Relaxed structures: F-43m GaP(110) on Ia-3 La2O3(110)

4 cells of GaP(110) on 1 of La2O3(110), with [1-11] along [1-1-1]; the film is strained by +4.3% and +4.3% in the plane and −1.8% along its normal. The learned potential PET-MAD placed the film on the substrate, for up to three pairs of terminations. DFT then relaxed up to 6 Å on each side of the interface, with the rest of the substrate held and the rest of the film rigid, and the same atoms of each slab alone.

The interface (40 Ga, 40 La, 60 O and 40 P atoms), relaxed in r2SCAN+rVV10:
180
Lattice="9.8162 0 0 -3.2721 9.2548 0 0 0 50.4" pbc="T T F"
La 4.711 0.272 6.749
O 0.89 4.561 6.692
O 4.1 2.507 6.761
O 7.115 6.402 6.893
La 1.665 2.4 6.98
La 4.948 6.988 6.954
O 2.652 7.501 6.972
La -1.365 4.477 7.139
O -0.659 2.122 7.23
O 2.568 0.045 7.304
La 1.816 5.771 8.469
O 5.628 8.332 8.636
O 5.627 0.937 8.722
O 4.325 5.663 8.676
La -1.796 7.83 8.759
La 4.753 3.272 8.856
O 2.262 3.368 9.001
O 7.13 3.611 8.951
O -0.551 5.779 8.953
La 8.031 1.32 9.067
O 2.236 6.903 10.616
La 4.723 7.082 10.648
O -0.788 9.168 10.551
O -0.532 2.456 10.774
La 4.898 0.006 10.853
La -1.616 4.638 10.854
O 7.094 6.813 10.904
O 7.343 0.053 11.146
La 1.826 2.185 11.064
O 4.312 2.358 11.063
La -1.45 7.966 12.605
O 7.095 3.458 12.676
O 4.314 5.945 12.69
La 8.367 1.421 12.833
O -0.551 5.642 12.765
La 1.822 6.048 12.833
O 2.231 3.675 12.901
O 0.895 0.901 12.991
O 0.895 8.362 12.976
La 4.722 3.602 13.062
O 4.167 9.246 14.537
La 7.994 4.759 14.609
O -2.488 7.166 14.626
O 4.056 2.019 14.747
La 1.636 2.314 14.837
La 4.908 6.941 14.837
O -0.784 2.609 14.926
O 2.488 6.716 15.048
O 5.649 4.636 15.137
La 1.822 9.123 15.065
La 8.367 1.025 16.612
O 2.377 3.726 16.683
O -0.895 5.52 16.698
O 1.041 0.953 16.773
La 4.722 3.207 16.841
La -1.823 7.834 16.841
O 0.551 8.241 16.909
O 5.993 1.169 16.998
O 5.503 7.937 16.983
La 1.45 5.916 17.069
O 5.76 4.558 18.544
O 8.775 2.271 18.634
La 1.45 2.446 18.616
La 4.908 0 18.844
La -1.636 4.627 18.844
O 2.721 7.071 18.755
O 3.823 2.184 18.934
O 0.784 4.697 19.145
La 5.095 6.809 19.073
O -2.231 6.984 19.055
O 1.048 1.323 20.716
La 5.088 3.343 20.679
O 0.537 8.103 20.703
O 5.979 1.018 20.82
La 8.354 1.406 20.816
La 1.815 6.048 20.832
O 5.502 8.307 20.895
O 7.477 3.753 20.974
O 4.157 5.555 20.966
La -1.844 8.234 21.052
O 3.962 2.447 22.628
O 0.86 4.607 22.58
La 4.663 0.138 22.651
O 7.307 6.691 22.825
La 1.604 2.284 22.894
La 4.842 6.94 22.856
O 2.44 7.294 22.9
O 9.07 1.855 23.073
La -1.525 4.488 23.075
O -0.965 9.189 23.165
O 6.827 3.166 24.091
O 4.046 5.264 24.075
La 1.819 5.66 24.543
La -1.867 7.849 24.801
O 5.514 0.881 24.936
La 7.848 1.254 24.894
La 4.691 3.271 24.867
O 2.228 3.366 25.05
O 5.618 8.269 25.004
O -0.631 5.886 25.113
P 6.184 5.334 26.645
Ga 5.085 0.363 26.718
P 2.739 0.584 26.699
P 2.802 7.508 26.728
Ga 5.161 7.476 26.728
Ga 1.854 2.78 26.801
P -0.474 2.965 26.755
Ga -1.254 5.186 26.798
P 6.088 1.823 28.437
P 2.878 4.129 28.511
Ga 5.336 4.159 28.53
P 6.101 8.78 28.524
Ga 8.516 1.795 28.61
Ga 2.027 6.399 28.621
P -0.394 6.471 28.588
Ga -1.284 8.733 28.617
Ga 5.283 0.654 30.404
Ga 2.026 2.952 30.425
Ga -1.266 5.264 30.446
Ga 5.28 7.584 30.429
P 2.85 0.671 30.466
P -0.425 2.984 30.463
P 6.121 5.296 30.455
P 2.856 7.616 30.47
P 6.118 1.823 32.329
Ga 8.551 1.795 32.329
P 2.846 4.136 32.329
Ga 5.279 4.108 32.329
P -0.426 6.45 32.329
Ga 2.007 6.422 32.329
Ga -1.265 8.736 32.329
P 6.118 8.764 32.329
Ga 5.279 0.638 34.216
P 2.846 0.666 34.216
P -0.426 2.979 34.216
Ga 2.007 2.952 34.216
Ga -1.265 5.265 34.216
P 6.118 5.293 34.216
P 2.846 7.607 34.216
Ga 5.279 7.579 34.216
P 6.118 1.823 36.103
Ga 8.551 1.795 36.103
P 2.846 4.136 36.103
Ga 5.279 4.108 36.103
P -0.426 6.45 36.103
Ga 2.007 6.422 36.103
Ga -1.265 8.736 36.103
P 6.118 8.764 36.103
Ga 5.279 0.638 37.99
P 2.846 0.666 37.99
P -0.426 2.979 37.99
Ga 2.007 2.952 37.99
Ga -1.265 5.265 37.99
P 6.118 5.293 37.99
P 2.846 7.607 37.99
Ga 5.279 7.579 37.99
P 6.104 1.805 39.884
Ga 8.545 1.785 39.858
P 2.832 4.118 39.884
Ga 5.273 4.099 39.858
P -0.44 6.432 39.884
Ga 2.001 6.412 39.858
Ga -1.271 8.726 39.858
P 6.105 8.746 39.884
Ga 5.276 0.634 41.818
P 2.85 0.675 41.765
Ga 2.004 2.948 41.818
P -0.422 2.989 41.765
Ga -1.268 5.262 41.818
P 6.122 5.302 41.765
P 2.85 7.616 41.765
Ga 5.276 7.575 41.818
Ga 8.328 1.486 43.215
Ga 5.056 3.8 43.215
Ga 1.784 6.114 43.215
Ga -1.488 8.428 43.215
P 6.046 1.731 43.784
P 2.774 4.044 43.784
P -0.498 6.358 43.784
P 6.046 8.672 43.784

The strained slab of F-43m GaP(110) alone (40 Ga and 40 P atoms), relaxed in r2SCAN+rVV10:
80
Lattice="9.8162 0 0 -3.2721 9.2548 0 0 0 30.72" pbc="T T F"
P 2.805 0.609 6.741
P -0.467 2.923 6.742
P 6.077 5.235 6.741
P 2.806 7.55 6.742
Ga 5.079 0.353 7.323
Ga 1.807 2.667 7.323
Ga -1.466 4.981 7.325
Ga 5.079 7.294 7.324
Ga 8.574 1.824 8.699
Ga 5.301 4.136 8.699
Ga 2.029 6.451 8.699
Ga -1.244 8.764 8.698
P 6.149 1.865 8.753
P 2.877 4.179 8.753
P -0.396 6.493 8.754
P 6.148 8.807 8.754
P 2.853 0.675 10.636
P -0.417 2.989 10.637
P 6.125 5.303 10.636
P 2.853 7.617 10.636
Ga 5.293 0.655 10.659
Ga 2.022 2.968 10.659
Ga -1.251 5.282 10.66
Ga 5.293 7.596 10.66
P 6.138 1.847 12.532
Ga 8.571 1.819 12.532
Ga 5.299 4.133 12.532
P 2.865 4.161 12.532
Ga 2.027 6.447 12.532
P -0.407 6.475 12.532
Ga -1.246 8.761 12.532
P 6.138 8.788 12.532
P 2.865 0.69 14.419
Ga 5.299 0.663 14.419
P -0.406 3.004 14.419
Ga 2.026 2.976 14.419
Ga -1.246 5.29 14.419
P 6.138 5.318 14.419
P 2.865 7.631 14.419
Ga 5.299 7.604 14.419
P 6.138 1.847 16.306
Ga 8.571 1.819 16.306
Ga 5.299 4.133 16.306
P 2.865 4.161 16.306
Ga 2.027 6.447 16.306
P -0.407 6.475 16.306
Ga -1.246 8.761 16.306
P 6.138 8.788 16.306
P 2.865 0.69 18.194
Ga 5.299 0.663 18.194
P -0.406 3.004 18.194
Ga 2.026 2.976 18.194
Ga -1.246 5.29 18.194
P 6.138 5.318 18.194
P 2.865 7.631 18.194
Ga 5.299 7.604 18.194
P 6.124 1.829 20.087
Ga 8.564 1.81 20.062
P 2.852 4.143 20.087
Ga 5.292 4.123 20.062
Ga 2.02 6.437 20.062
P -0.42 6.457 20.087
Ga -1.252 8.751 20.062
P 6.124 8.77 20.087
P 2.869 0.7 21.968
Ga 5.296 0.659 22.022
P -0.403 3.013 21.968
Ga 2.023 2.973 22.022
Ga -1.249 5.287 22.022
P 6.141 5.327 21.968
P 2.869 7.641 21.968
Ga 5.296 7.6 22.022
Ga 8.348 1.511 23.418
Ga 5.075 3.825 23.418
Ga 1.803 6.139 23.418
Ga -1.469 8.452 23.418
P 6.066 1.755 23.988
P 2.794 4.069 23.988
P -0.479 6.383 23.988
P 6.066 8.697 23.988

The interface (40 Ga, 40 La, 60 O and 40 P atoms), relaxed in r2SCAN+rVV10:
180
Lattice="9.8162 0 0 -3.2721 9.2548 0 0 0 50.4" pbc="T T F"
O 5.573 0.933 6.709
La 1.867 5.608 6.659
O 4.21 5.542 6.841
O 5.866 8.563 6.755
La 4.71 3.201 6.898
O -0.43 5.976 6.949
La -1.835 7.83 6.866
La 7.859 1.274 7.061
O 2.182 3.456 7.062
O 6.941 3.511 7.156
O -0.828 9.176 8.374
O 2.235 6.875 8.539
La 4.751 7.072 8.457
O -0.577 2.401 8.684
La -1.573 4.601 8.679
La 1.604 9.248 8.73
O 7.155 6.83 8.78
O 7.274 0.117 9.026
La 1.767 2.192 8.992
O 4.268 2.349 9.011
O 7.106 3.474 10.603
O 4.337 5.976 10.592
La -1.453 7.955 10.57
O -0.543 5.659 10.713
La 8.341 1.429 10.768
O 2.224 3.686 10.841
La 1.822 6.041 10.769
O 0.886 0.883 10.92
O 0.866 8.359 10.905
La 4.739 3.617 10.977
O 4.167 9.246 12.449
La 7.994 4.759 12.521
O -2.488 7.166 12.539
O 4.056 2.019 12.66
La 1.636 2.314 12.749
La 4.908 6.941 12.749
O -0.784 2.609 12.839
O 5.649 4.636 13.05
O 2.488 6.716 12.96
La 1.822 9.123 12.978
La 8.367 1.025 14.525
O 2.377 3.726 14.596
O -0.895 5.52 14.61
O 1.041 0.953 14.685
La 4.722 3.207 14.753
La -1.823 7.834 14.753
O 0.551 8.241 14.821
O 5.993 1.169 14.911
O 5.503 7.937 14.896
La 1.45 5.916 14.982
O 8.775 2.271 16.546
La 1.45 2.446 16.529
O 5.76 4.558 16.457
O 2.721 7.071 16.667
La 4.908 0 16.757
O 3.823 2.184 16.846
La -1.636 4.627 16.757
La 5.095 6.809 16.985
O -2.231 6.984 16.968
O 0.784 4.697 17.057
La 5.095 3.339 18.532
O 1.041 1.318 18.618
O 0.551 8.085 18.603
O 5.993 1.014 18.693
La 8.367 1.421 18.761
La 1.822 6.048 18.761
O 5.503 8.302 18.829
O 7.439 3.735 18.903
O 4.167 5.529 18.918
La -1.823 8.23 18.989
O 0.87 4.582 20.448
La 4.726 0.129 20.544
O 4.063 2.532 20.571
O 7.321 6.652 20.699
La 1.633 2.274 20.803
La 4.906 6.964 20.753
O 2.495 7.232 20.794
O 8.993 2.059 21.001
La -1.451 4.499 20.981
O -0.911 9.224 21.014
La 1.843 5.638 22.494
O 5.69 0.956 22.643
O 4.374 5.572 22.655
O 5.633 8.348 22.704
La 4.744 3.218 22.791
La -1.827 7.877 22.795
O 2.343 3.311 22.9
O 7.128 3.699 22.925
O -0.557 5.849 22.919
La 8.042 1.334 23.09
O 2.539 0.261 24.006
O 2.381 7.188 24.051
O -0.295 2.759 24.265
La 4.649 7.059 24.491
La -1.516 4.642 24.674
La 1.555 9.185 24.65
La 1.834 2.191 24.905
O 7.233 0.018 25.108
O 4.248 2.302 25.063
O 7.052 6.688 25.066
P 0.254 0.344 26.742
P 3.516 5.036 26.681
P 0.183 7.246 26.701
Ga -2.232 7.381 26.748
Ga 7.729 0.589 26.818
P 6.899 2.807 26.753
Ga 4.573 2.889 26.815
Ga 1.282 5.295 27.258
P 3.523 1.502 28.525
Ga 1.092 1.451 28.615
P 0.224 3.752 28.63
P 6.749 6.133 28.604
Ga 4.332 6.195 28.619
Ga 1.052 8.46 28.596
P 3.483 8.467 28.556
Ga 7.6 3.881 28.669
P 0.226 0.342 30.516
Ga 7.598 0.37 30.475
Ga 4.339 2.674 30.468
P 6.771 2.655 30.516
Ga 1.088 5.018 30.519
P 3.507 4.975 30.492
Ga -2.22 7.32 30.485
P 0.219 7.293 30.496
Ga 1.065 1.531 32.376
P 3.5 1.502 32.376
P 0.228 3.816 32.376
Ga 7.609 3.845 32.376
P 6.772 6.13 32.376
Ga 4.337 6.159 32.376
P 3.5 8.443 32.376
Ga 1.065 8.472 32.376
P 0.228 0.345 34.263
Ga 7.609 0.374 34.263
Ga 4.337 2.688 34.263
P 6.772 2.659 34.263
Ga 1.065 5.002 34.263
P 3.5 4.973 34.263
Ga -2.207 7.316 34.263
P 0.228 7.287 34.263
Ga 1.065 1.531 36.15
P 3.5 1.502 36.15
P 0.228 3.816 36.15
Ga 7.609 3.845 36.15
P 6.772 6.13 36.15
Ga 4.337 6.159 36.15
P 3.5 8.443 36.15
Ga 1.065 8.472 36.15
P 0.228 0.345 38.038
Ga 7.609 0.374 38.038
Ga 4.337 2.688 38.038
P 6.772 2.659 38.038
Ga 1.065 5.002 38.038
P 3.5 4.973 38.038
Ga -2.207 7.316 38.038
P 0.228 7.287 38.038
Ga 1.072 1.54 39.906
P 3.513 1.521 39.931
P 0.24 3.835 39.931
Ga 7.616 3.854 39.906
P 6.785 6.149 39.931
Ga 4.344 6.168 39.906
Ga 1.072 8.482 39.906
P 3.512 8.462 39.931
P 0.221 0.339 41.812
P 6.765 2.652 41.812
P 3.493 4.966 41.812
P 0.221 7.28 41.812
Ga 7.612 0.378 41.866
Ga 4.34 2.692 41.866
Ga 1.068 5.006 41.866
Ga -2.204 7.32 41.866
Ga 1.282 1.844 43.262
Ga 7.826 4.158 43.262
Ga 4.554 6.472 43.262
Ga 1.281 8.785 43.262
P 3.563 1.601 43.831
P 0.291 3.914 43.831
P 6.835 6.228 43.831
P 3.563 8.542 43.831
